Relaxed structures from a DFT study of SiCl4 adsorbed on 4H-SiC(0001), with one OH on each top Si atom

They can include metastable forms and reference structures, such as a clean host or a free molecule. Learned potentials proposed many of the starting structures, and made any amorphous part.

A slab (C48Cl4H24O12Si49), relaxed in r2SCAN+rVV10 with the first 36 atoms held:
137
Lattice="10.6518 0 0 -5.3259 9.2248 0 0 0 32" pbc="T T F"
H 0 0 5
H 5.326 0 5
H 2.663 1.538 5
H 7.989 1.538 5
H 0 3.075 5
H 5.326 3.075 5
H -2.663 4.613 5
H 2.663 4.613 5
H 0 6.15 5
H 5.326 6.15 5
H -2.663 7.688 5
H 2.663 7.688 5
C 0 0 6.098
C 5.326 0 6.098
C 2.663 1.537 6.098
C 7.989 1.537 6.098
C 0 3.075 6.098
C 5.326 3.075 6.098
C -2.663 4.612 6.098
C 2.663 4.612 6.098
C 0 6.15 6.098
C 5.326 6.15 6.098
C -2.663 7.687 6.098
C 2.663 7.687 6.098
Si 3.551 0 6.729
Si 8.877 0 6.729
Si 0.888 1.537 6.729
Si 6.213 1.537 6.729
Si -1.775 3.075 6.729
Si 3.551 3.075 6.729
Si 0.888 4.612 6.729
Si 6.213 4.612 6.729
Si -1.775 6.15 6.729
Si 3.551 6.15 6.729
Si -4.438 7.687 6.729
Si 0.888 7.687 6.729
C 3.551 0.001 8.617
C 8.877 0.001 8.617
C 0.889 1.536 8.617
C 6.214 1.536 8.617
C -1.774 3.076 8.617
C 3.551 3.076 8.617
C 0.889 4.611 8.617
C 6.214 4.611 8.617
C -1.774 6.151 8.617
C 3.551 6.151 8.617
C -4.437 7.686 8.617
C 0.889 7.686 8.617
Si 2.664 1.539 9.246
Si 7.99 1.539 9.245
Si 0.001 3.073 9.246
Si 5.327 3.073 9.246
Si -2.662 4.614 9.246
Si 2.664 4.614 9.246
Si 0.001 6.148 9.246
Si 5.327 6.148 9.246
Si -2.662 7.689 9.246
Si 2.664 7.689 9.246
Si -5.325 9.223 9.246
Si 0.001 9.223 9.246
C 2.664 1.542 11.129
C 7.991 1.542 11.129
C 0.002 3.071 11.129
C 5.328 3.071 11.129
C -2.661 4.617 11.129
C 2.664 4.617 11.129
C 0.002 6.146 11.13
C 5.327 6.146 11.129
C -2.661 7.692 11.129
C 2.665 7.692 11.129
C 0.002 9.22 11.129
C 5.327 9.22 11.129
Si 1.777 0.006 11.763
Si 7.103 0.006 11.764
Si 4.44 1.531 11.763
Si 9.766 1.531 11.764
Si 1.777 3.082 11.764
Si 7.104 3.081 11.763
Si -0.886 4.606 11.764
Si 4.44 4.606 11.763
Si -3.549 6.156 11.764
Si 1.777 6.157 11.765
Si -0.886 7.681 11.764
Si 4.44 7.681 11.764
C 1.783 0.017 13.654
C 7.109 0.017 13.655
C 4.446 1.521 13.654
C 9.772 1.521 13.656
C 1.783 3.092 13.656
C 7.11 3.092 13.654
C -0.88 4.596 13.656
C 4.445 4.596 13.655
C -3.543 6.166 13.655
C 1.783 6.168 13.657
C -0.88 7.671 13.657
C 4.446 7.671 13.656
Si 2.678 1.556 14.263
Si 8.004 1.557 14.264
Si 0.015 3.055 14.266
Si 5.342 3.056 14.26
Si -2.648 4.632 14.265
Si 2.677 4.632 14.264
Si 0.014 6.131 14.266
Si 5.34 6.13 14.265
Si -2.65 7.706 14.264
Si 2.677 7.708 14.266
Si -5.311 9.205 14.264
Si 0.015 9.206 14.264
O 2.784 1.628 15.91
O 8.108 1.634 15.912
O 0.118 2.979 15.914
O 5.455 2.989 15.907
O -2.544 4.708 15.913
O 2.778 4.711 15.914
O 0.118 6.054 15.915
O 5.442 6.055 15.914
O -2.554 7.781 15.913
O 2.78 7.786 15.915
O -5.207 9.129 15.914
O 0.125 9.134 15.912
H 1.987 1.987 16.331
H 7.304 1.99 16.325
H -0.682 2.616 16.326
H 4.644 2.67 16.334
H 1.978 5.08 16.32
H 7.306 5.063 16.327
H -0.681 5.689 16.327
H 4.642 5.691 16.325
H -3.351 8.158 16.317
H 1.983 8.159 16.326
H -0.672 8.781 16.338
H 4.647 8.761 16.325
Cl 3.772 3.045 18.831
Cl -1.595 8.964 18.914
Cl 6.613 1.356 18.977
Si 4.682 1.398 19.577
Cl 4.604 1.455 21.597

A slab (C48Cl4H24O12Si49), relaxed in r2SCAN+rVV10 with the first 36 atoms held:
137
Lattice="10.6518 0 0 -5.3259 9.2248 0 0 0 32" pbc="T T F"
H 0 0 5
H 5.326 0 5
H 2.663 1.538 5
H 7.989 1.538 5
H 0 3.075 5
H 5.326 3.075 5
H -2.663 4.613 5
H 2.663 4.613 5
H 0 6.15 5
H 5.326 6.15 5
H -2.663 7.688 5
H 2.663 7.688 5
C 0 0 6.098
C 5.326 0 6.098
C 2.663 1.537 6.098
C 7.989 1.537 6.098
C 0 3.075 6.098
C 5.326 3.075 6.098
C -2.663 4.612 6.098
C 2.663 4.612 6.098
C 0 6.15 6.098
C 5.326 6.15 6.098
C -2.663 7.687 6.098
C 2.663 7.687 6.098
Si 3.551 0 6.729
Si 8.877 0 6.729
Si 0.888 1.537 6.729
Si 6.213 1.537 6.729
Si -1.775 3.075 6.729
Si 3.551 3.075 6.729
Si 0.888 4.612 6.729
Si 6.213 4.612 6.729
Si -1.775 6.15 6.729
Si 3.551 6.15 6.729
Si -4.438 7.687 6.729
Si 0.888 7.687 6.729
C 3.551 0.001 8.617
C 8.877 0.001 8.617
C 0.888 1.536 8.617
C 6.214 1.536 8.617
C -1.775 3.076 8.617
C 3.551 3.076 8.617
C 0.888 4.611 8.617
C 6.214 4.611 8.617
C -1.775 6.151 8.617
C 3.551 6.151 8.617
C -4.438 7.686 8.617
C 0.888 7.686 8.617
Si 2.663 1.539 9.246
Si 7.989 1.539 9.246
Si 0 3.073 9.246
Si 5.326 3.073 9.246
Si -2.663 4.614 9.246
Si 2.663 4.614 9.246
Si 0 6.148 9.246
Si 5.326 6.148 9.246
Si -2.663 7.689 9.246
Si 2.663 7.689 9.246
Si -5.326 9.223 9.246
Si 0 9.223 9.246
C 2.663 1.542 11.13
C 7.989 1.542 11.129
C 0 3.07 11.13
C 5.326 3.07 11.129
C -2.663 4.616 11.129
C 2.663 4.616 11.13
C 0 6.145 11.129
C 5.326 6.145 11.129
C -2.663 7.691 11.129
C 2.663 7.691 11.129
C 0 9.22 11.129
C 5.326 9.22 11.129
Si 1.776 0.006 11.764
Si 7.102 0.006 11.763
Si 4.438 1.531 11.764
Si 9.765 1.531 11.764
Si 1.776 3.081 11.765
Si 7.101 3.08 11.764
Si -0.887 4.605 11.764
Si 4.438 4.606 11.765
Si -3.551 6.156 11.763
Si 1.776 6.156 11.764
Si -0.887 7.681 11.764
Si 4.439 7.68 11.764
C 1.781 0.016 13.656
C 7.108 0.016 13.654
C 4.444 1.52 13.656
C 9.77 1.52 13.656
C 1.781 3.091 13.658
C 7.106 3.09 13.655
C -0.882 4.595 13.656
C 4.443 4.595 13.657
C -3.545 6.166 13.654
C 1.781 6.167 13.655
C -0.882 7.67 13.655
C 4.445 7.67 13.655
Si 2.675 1.556 14.266
Si 8.001 1.556 14.265
Si 0.012 3.055 14.266
Si 5.338 3.055 14.265
Si -2.652 4.63 14.263
Si 2.675 4.633 14.267
Si 0.012 6.13 14.264
Si 5.338 6.13 14.265
Si -2.651 7.705 14.264
Si 2.676 7.707 14.263
Si -5.313 9.204 14.265
Si 0.013 9.205 14.262
O 2.778 1.631 15.916
O 8.105 1.633 15.913
O 0.114 2.979 15.915
O 5.439 2.98 15.915
O -2.555 4.703 15.911
O 2.776 4.711 15.916
O 0.118 6.055 15.911
O 5.442 6.054 15.914
O -2.547 7.774 15.911
O 2.782 7.786 15.912
O -5.211 9.128 15.914
O 0.126 9.136 15.909
H 1.978 1.999 16.324
H 7.304 1.993 16.325
H -0.684 2.612 16.325
H 4.641 2.611 16.324
H 1.979 5.081 16.327
H 7.303 5.087 16.318
H -0.676 5.69 16.333
H 4.645 5.682 16.323
H -3.343 8.136 16.33
H 1.982 8.146 16.326
H -0.679 8.805 16.338
H 4.64 8.763 16.323
Cl -1.514 5.674 18.925
Cl 1.368 7.297 18.933
Cl -1.481 8.98 18.914
Si -0.543 7.319 19.593
Cl -0.557 7.326 21.615

A slab (C48Cl4H24O12Si49), relaxed in r2SCAN+rVV10 with the first 36 atoms held:
137
Lattice="10.6518 0 0 -5.3259 9.2248 0 0 0 32" pbc="T T F"
H 0 0 5
H 5.326 0 5
H 2.663 1.538 5
H 7.989 1.538 5
H 0 3.075 5
H 5.326 3.075 5
H -2.663 4.613 5
H 2.663 4.613 5
H 0 6.15 5
H 5.326 6.15 5
H -2.663 7.688 5
H 2.663 7.688 5
C 0 0 6.098
C 5.326 0 6.098
C 2.663 1.537 6.098
C 7.989 1.537 6.098
C 0 3.075 6.098
C 5.326 3.075 6.098
C -2.663 4.612 6.098
C 2.663 4.612 6.098
C 0 6.15 6.098
C 5.326 6.15 6.098
C -2.663 7.687 6.098
C 2.663 7.687 6.098
Si 3.551 0 6.729
Si 8.877 0 6.729
Si 0.888 1.537 6.729
Si 6.213 1.537 6.729
Si -1.775 3.075 6.729
Si 3.551 3.075 6.729
Si 0.888 4.612 6.729
Si 6.213 4.612 6.729
Si -1.775 6.15 6.729
Si 3.551 6.15 6.729
Si -4.438 7.687 6.729
Si 0.888 7.687 6.729
C 3.551 0.001 8.617
C 8.877 0.001 8.617
C 0.888 1.536 8.617
C 6.214 1.536 8.617
C -1.775 3.076 8.617
C 3.551 3.076 8.617
C 0.888 4.611 8.617
C 6.214 4.611 8.617
C -1.775 6.151 8.617
C 3.551 6.151 8.617
C -4.438 7.686 8.617
C 0.888 7.686 8.617
Si 2.663 1.539 9.246
Si 7.989 1.539 9.246
Si 0 3.073 9.246
Si 5.326 3.073 9.246
Si -2.663 4.614 9.246
Si 2.663 4.614 9.246
Si 0 6.148 9.246
Si 5.326 6.148 9.246
Si -2.663 7.689 9.246
Si 2.663 7.689 9.246
Si 0 9.223 9.246
Si 5.326 9.223 9.246
C 2.663 1.542 11.129
C 7.989 1.541 11.13
C 0 3.07 11.13
C 5.326 3.07 11.129
C -2.663 4.616 11.129
C 2.663 4.616 11.129
C 0 6.145 11.129
C 5.326 6.145 11.129
C -2.663 7.691 11.129
C 2.663 7.691 11.13
C 0 9.22 11.13
C 5.326 9.22 11.129
Si 1.775 0.006 11.764
Si 7.101 0.006 11.765
Si 4.439 1.53 11.765
Si 9.764 1.53 11.765
Si 1.776 3.081 11.764
Si 7.102 3.08 11.765
Si -0.887 4.605 11.764
Si 4.439 4.605 11.764
Si -3.55 6.155 11.764
Si 1.776 6.155 11.764
Si -0.888 7.68 11.764
Si 4.439 7.68 11.764
C 1.78 0.017 13.654
C 7.107 0.016 13.657
C 4.444 1.519 13.657
C 9.77 1.519 13.657
C 1.781 3.091 13.656
C 7.107 3.091 13.656
C -0.882 4.594 13.656
C 4.445 4.594 13.655
C -3.545 6.166 13.655
C 1.781 6.166 13.656
C -0.883 7.669 13.655
C 4.445 7.669 13.655
Si 2.675 1.556 14.265
Si 8.001 1.556 14.267
Si 0.013 3.054 14.265
Si 5.338 3.054 14.265
Si -2.651 4.631 14.264
Si 2.677 4.631 14.264
Si 0.012 6.13 14.264
Si 5.339 6.129 14.265
Si -2.652 7.707 14.263
Si 2.676 7.705 14.264
Si -5.314 9.204 14.265
Si 0.012 9.203 14.267
O 2.775 1.633 15.914
O 8.102 1.632 15.916
O 0.121 2.978 15.913
O 5.442 2.976 15.914
O -2.547 4.707 15.913
O 2.792 4.703 15.911
O 0.111 6.057 15.913
O 5.442 6.051 15.914
O -2.557 7.787 15.91
O 2.787 7.776 15.911
O -5.211 9.125 15.914
O 0.114 9.125 15.915
H 1.975 2.002 16.32
H 7.304 1.999 16.325
H -0.678 2.621 16.331
H 4.644 2.61 16.325
H 1.998 5.057 16.342
H 7.306 5.071 16.325
H -0.689 5.688 16.322
H 4.643 5.682 16.323
H 1.985 8.123 16.334
H -3.352 8.168 16.316
H 4.646 8.748 16.323
H -0.68 8.752 16.33
Cl -1.534 6.558 18.847
Cl 1.162 4.647 18.89
Cl 1.458 7.946 19.032
Si 0.336 6.357 19.59
Cl 0.257 6.28 21.609
